Relaxed structures: Cu(111) on B2O3(01−11) (trigonal boria structure)

The metal film is strained to fit the substrate, and the learned potential PET-MAD placed it. DFT then relaxed the substrate's upper half and the film's two nearest planes, with the rest of the film rigid.

The substrate's slab alone (18 B and 27 O atoms), relaxed in r2SCAN+rVV10:
45
Lattice="4.3238 0 0 -2.1619 9.0341 0 0 0 28.7334" pbc="T T F"
O 1.772 1.654 5.5
O -0.458 8.329 5.776
B 2.353 0.506 5.929
O 0.318 3.383 6.043
B -0.169 4.572 6.436
O 2.79 4.724 6.381
B 1.212 2.461 6.46
O 3.462 0.568 6.755
O 0.629 5.652 6.752
B 2.002 5.764 6.763
B -0.722 7.736 6.985
O 2.503 6.954 7.182
O 1.518 2.213 7.79
B 3.154 0.044 7.98
O -0.051 8.184 8.108
O -0.143 3.432 8.932
B 0.929 2.578 8.971
O 3.858 0.453 9.068
O 2.488 4.891 9.532
B -0.8 4.095 9.93
O 0.635 6.233 9.938
B 1.998 6.078 9.995
O 1.509 2.162 10.153
O -1.527 7.152 10.309
B -0.162 7.3 10.263
B 3.556 0.202 10.393
O 0.342 8.461 10.788
O -0.463 3.875 11.239
B 0.947 1.741 11.34
O -0.108 0.865 11.387
O 2.13 5.208 12.191
B 3.163 4.301 12.323
O 1.529 2.121 12.519
O 0.35 6.427 13.112
B 1.452 5.652 13.313
O -0.859 3.777 13.55
B -0.152 7.615 13.538
O -1.525 7.727 13.546
B 1.219 1.881 13.849
O 0.636 8.65 13.934
B 2 8.806 13.871
O 0.325 0.96 14.269
B 2.355 3.842 14.373
O 1.708 5.054 14.521
O 1.772 2.696 14.806

The strained film alone (28 Cu atoms), relaxed in r2SCAN+rVV10:
28
Lattice="4.3238 0 0 -2.1619 9.0341 0 0 0 28.7334" pbc="T T F"
Cu 2.006 0.296 17.126
Cu -0.156 1.586 17.126
Cu 2.006 2.877 17.126
Cu -0.156 4.168 17.126
Cu 2.006 5.458 17.126
Cu -0.156 6.749 17.126
Cu 2.006 8.039 17.126
Cu 3.473 0.295 19.152
Cu 1.311 1.586 19.152
Cu 3.473 2.876 19.152
Cu 1.311 4.167 19.152
Cu -0.851 5.457 19.152
Cu 1.311 6.748 19.152
Cu -0.851 8.039 19.152
Cu 0.613 0.296 21.191
Cu 2.775 1.587 21.191
Cu 0.613 2.877 21.191
Cu 2.775 4.168 21.191
Cu 0.613 5.459 21.191
Cu -1.549 6.749 21.191
Cu 0.613 8.04 21.191
Cu 2.054 0.296 23.247
Cu -0.107 1.587 23.247
Cu 2.055 2.877 23.247
Cu -0.107 4.168 23.247
Cu 2.054 5.459 23.247
Cu -0.107 6.749 23.247
Cu 2.054 8.04 23.247
